Relaxed point defects in SrIn2O4 (Pnma)

Each is one defect in a periodic cell, named by the atoms that it adds and removes. Nearby atoms may have rearranged, and its site needn't be the most stable one. Unless it was free, the lattice is the bulk crystal's, which may come from another functional.

Ti in place of one Sr atom (In24O48Sr11Ti, charge +2), loosely relaxed in HSE06:
84
Lattice="0 -9.8275 0 -9.8514 0 0 0 0 -11.5309" pbc="T T T"
O -8.643 -4.135 -11.308
O -8.54 -0.686 -11.147
O -8.554 -7.832 -10.957
O -5.706 -4.12 -10.653
O -5.961 -0.671 -10.691
O -6.036 -7.815 -10.618
In -0.803 -7.417 -10.268
In -0.745 -4.118 -10.287
In -0.823 -0.812 -10.262
Ti -7.376 -9.281 -10.209
In -4.23 -9.004 -10.198
In -4.187 -5.663 -10.195
In -4.23 -2.496 -10.232
O -2.932 -7.323 -9.68
Sr -7.456 -5.915 -9.73
Sr -7.458 -2.544 -9.725
O -2.948 -0.869 -9.658
O -2.839 -4.076 -9.611
O -0.195 -5.755 -9.027
O -0.165 -2.456 -9.024
O -0.502 -9.023 -8.944
O -7.594 -0.169 -8.494
O -5.182 -5.732 -8.306
O -5.199 -2.434 -8.315
O -4.885 -8.963 -8.178
O -7.807 -7.262 -7.571
O -7.846 -4.036 -7.63
Sr -2.531 -5.758 -7.483
Sr -2.552 -2.45 -7.516
Sr -2.489 -9.002 -7.447
In -9.128 -8.926 -7.187
In -5.624 -0.753 -7.063
In -5.714 -7.372 -7
In -9.182 -5.732 -7.007
In -5.738 -4.086 -6.984
In -9.294 -2.584 -7.009
O -0.66 -0.85 -6.662
O -0.792 -7.345 -6.605
O -0.858 -4.13 -6.595
O -3.746 -7.348 -5.951
O -3.77 -4.079 -6.004
O -3.682 -0.834 -5.982
O -6.109 -9.042 -5.58
O -6.129 -2.385 -5.611
O -6.104 -5.709 -5.517
O -9.044 -9.013 -4.98
O -9.079 -5.714 -4.864
O -9.059 -2.472 -4.906
In -4.117 -9.005 -4.534
In -0.676 -7.377 -4.476
In -4.141 -5.735 -4.509
In -4.126 -2.455 -4.543
In -0.653 -0.812 -4.499
In -0.724 -4.109 -4.449
Sr -7.32 -7.376 -4.051
Sr -7.33 -4.08 -4.037
Sr -7.318 -0.808 -4.041
O -2.001 -9.018 -3.841
O -2.049 -5.743 -3.788
O -2.028 -2.452 -3.834
O -4.695 -0.824 -3.267
O -4.721 -7.391 -3.23
O -4.708 -4.089 -3.217
O -9.591 -7.363 -2.465
O -9.65 -4.068 -2.511
O -9.594 -0.837 -2.483
O -6.985 -9.043 -1.939
O -6.971 -2.469 -1.877
O -6.99 -5.785 -1.835
Sr -2.396 -0.831 -1.756
Sr -2.434 -7.402 -1.73
Sr -2.429 -4.106 -1.726
In -9.07 -9.015 -1.253
In -5.65 -7.449 -1.256
In -9.066 -5.675 -1.295
In -5.65 -4.128 -1.254
In -5.608 -0.828 -1.323
In -9.035 -2.478 -1.241
O -4.155 -9.043 -0.81
O -4.216 -5.828 -0.763
O -4.178 -2.435 -0.803
O -1.163 -9.043 -0.249
O -1.097 -5.798 -0.235
O -1.101 -2.438 -0.213

Ti in place of one Sr atom (In24O48Sr11Ti, charge +1, atomic moments summing to 0.8 μB), loosely relaxed in HSE06:
84
Lattice="0 -9.8275 0 -9.8514 0 0 0 0 -11.5309" pbc="T T T"
O -8.641 -4.095 -11.293
O -8.579 -7.578 -11.204
O -8.579 -0.604 -11.199
O -5.96 -7.598 -10.693
O -5.718 -4.095 -10.654
O -5.961 -0.587 -10.694
Ti -7.379 -9.006 -10.559
In -0.814 -7.395 -10.285
In -0.751 -4.095 -10.285
In -0.814 -0.796 -10.285
In -4.269 -9.009 -10.199
In -4.225 -5.693 -10.212
In -4.224 -2.499 -10.212
O -2.938 -7.346 -9.67
Sr -7.46 -5.786 -9.695
Sr -7.46 -2.4 -9.697
O -2.938 -0.845 -9.67
O -2.85 -4.095 -9.628
O -0.384 -9.009 -8.986
O -0.202 -5.753 -9.043
O -0.2 -2.437 -9.043
O -5.172 -5.744 -8.303
O -5.172 -2.446 -8.304
O -5.013 -9.008 -8.202
O -7.819 -4.094 -7.667
O -7.812 -7.328 -7.595
O -7.812 -0.861 -7.595
Sr -2.509 -9.008 -7.486
Sr -2.513 -5.74 -7.499
Sr -2.514 -2.45 -7.498
In -9.107 -9.008 -7.136
In -5.722 -7.389 -7.003
In -9.172 -5.731 -7.025
In -5.731 -4.094 -6.988
In -9.172 -2.458 -7.024
In -5.722 -0.8 -7.003
O -0.791 -7.358 -6.626
O -0.797 -4.095 -6.62
O -0.791 -0.833 -6.626
O -3.734 -7.355 -5.984
O -3.746 -4.095 -6.01
O -3.734 -0.834 -5.984
O -6.095 -9.008 -5.514
O -6.093 -5.723 -5.521
O -6.093 -2.466 -5.521
O -9.077 -9.009 -4.927
O -9.07 -5.721 -4.886
O -9.07 -2.469 -4.885
In -4.12 -9.008 -4.543
In -0.691 -7.371 -4.504
In -4.125 -5.728 -4.534
In -0.693 -4.095 -4.475
In -4.125 -2.461 -4.534
In -0.692 -0.819 -4.504
Sr -7.337 -7.371 -4.069
Sr -7.338 -0.818 -4.068
Sr -7.328 -4.095 -4.026
O -2.023 -9.009 -3.825
O -2.039 -5.729 -3.824
O -2.039 -2.461 -3.823
O -4.683 -7.37 -3.247
O -4.683 -4.094 -3.206
O -4.684 -0.819 -3.247
O -9.628 -7.331 -2.503
O -9.64 -4.099 -2.498
O -9.627 -0.864 -2.502
O -6.994 -9.008 -1.969
O -6.972 -5.744 -1.881
O -6.973 -2.447 -1.88
Sr -2.42 -7.373 -1.755
Sr -2.421 -0.818 -1.755
Sr -2.411 -4.096 -1.746
In -9.132 -9.011 -1.364
In -5.618 -7.389 -1.321
In -5.638 -4.095 -1.255
In -5.619 -0.8 -1.321
In -9.04 -5.71 -1.24
In -9.043 -2.487 -1.244
O -4.158 -9.008 -0.82
O -4.181 -5.778 -0.787
O -4.182 -2.411 -0.787
O -1.174 -9.01 -0.266
O -1.119 -5.769 -0.233
O -1.119 -2.424 -0.233

Ti in place of one Sr atom (In24O48Sr11Ti), loosely relaxed in HSE06:
84
Lattice="0 -9.8275 0 -9.8514 0 0 0 0 -11.5309" pbc="T T T"
O -8.631 -4.134 -11.271
O -8.592 -0.706 -11.301
O -8.594 -7.697 -11.135
O -5.921 -0.694 -10.765
O -5.989 -7.721 -10.678
O -5.717 -4.135 -10.639
Ti -7.372 -9.185 -10.507
In -0.822 -7.42 -10.27
In -0.739 -4.103 -10.261
In -0.82 -0.815 -10.275
In -4.267 -9.034 -10.176
In -4.201 -5.694 -10.192
In -4.236 -2.511 -10.206
O -2.953 -7.351 -9.671
Sr -7.46 -5.9 -9.659
Sr -7.473 -2.461 -9.699
O -2.952 -0.88 -9.675
O -2.844 -4.101 -9.6
O -0.208 -5.771 -9.026
O -0.173 -2.43 -9.035
O -7.646 -9.584 -8.882
O -0.549 -9.024 -8.943
O -5.152 -5.78 -8.289
O -5.209 -2.458 -8.303
O -4.926 -9.038 -8.141
O -7.772 -4.152 -7.689
Sr -2.491 -5.743 -7.48
Sr -2.443 -2.446 -7.481
Sr -2.524 -9.015 -7.435
O -7.819 -7.259 -7.44
In -9.11 -8.982 -7.189
In -5.716 -7.415 -6.988
In -9.169 -5.674 -6.987
In -5.724 -4.121 -6.973
In -8.981 -2.322 -6.957
In -5.8 -0.825 -7.01
O -0.793 -7.333 -6.611
O -0.742 -4.048 -6.601
O -0.812 -0.808 -6.589
O -3.731 -7.365 -5.954
O -3.723 -4.116 -6.013
O -3.766 -0.864 -5.972
O -6.102 -9.028 -5.502
O -6.074 -5.737 -5.487
O -6.081 -2.527 -5.466
O -9.075 -9.004 -4.923
O -9.072 -5.717 -4.838
O -9.081 -2.48 -4.791
In -4.122 -9.035 -4.536
In -0.685 -7.376 -4.495
In -4.12 -5.75 -4.512
In -0.69 -4.088 -4.458
In -4.118 -2.491 -4.531
In -0.691 -0.817 -4.485
Sr -7.34 -7.382 -4.068
Sr -7.346 -0.835 -4.058
Sr -7.325 -4.115 -3.99
O -2.031 -9.011 -3.806
O -2.037 -5.74 -3.807
O -2.052 -2.473 -3.8
O -4.698 -7.401 -3.228
O -4.668 -4.129 -3.182
O -4.683 -0.842 -3.244
O -9.626 -7.342 -2.48
O -9.658 -4.109 -2.459
O -9.647 -0.863 -2.495
O -6.998 -9.045 -1.903
O -6.966 -2.492 -1.891
O -6.975 -5.782 -1.849
Sr -2.427 -7.4 -1.743
Sr -2.403 -4.122 -1.731
Sr -2.414 -0.849 -1.741
In -9.144 -9.022 -1.34
In -5.62 -7.437 -1.288
In -5.595 -0.85 -1.34
In -9.045 -5.717 -1.226
In -5.633 -4.136 -1.24
In -9.037 -2.487 -1.233
O -4.139 -9.037 -0.812
O -4.188 -5.82 -0.765
O -4.163 -2.468 -0.79
O -1.192 -9.039 -0.258
O -1.116 -5.794 -0.218
O -1.122 -2.455 -0.228
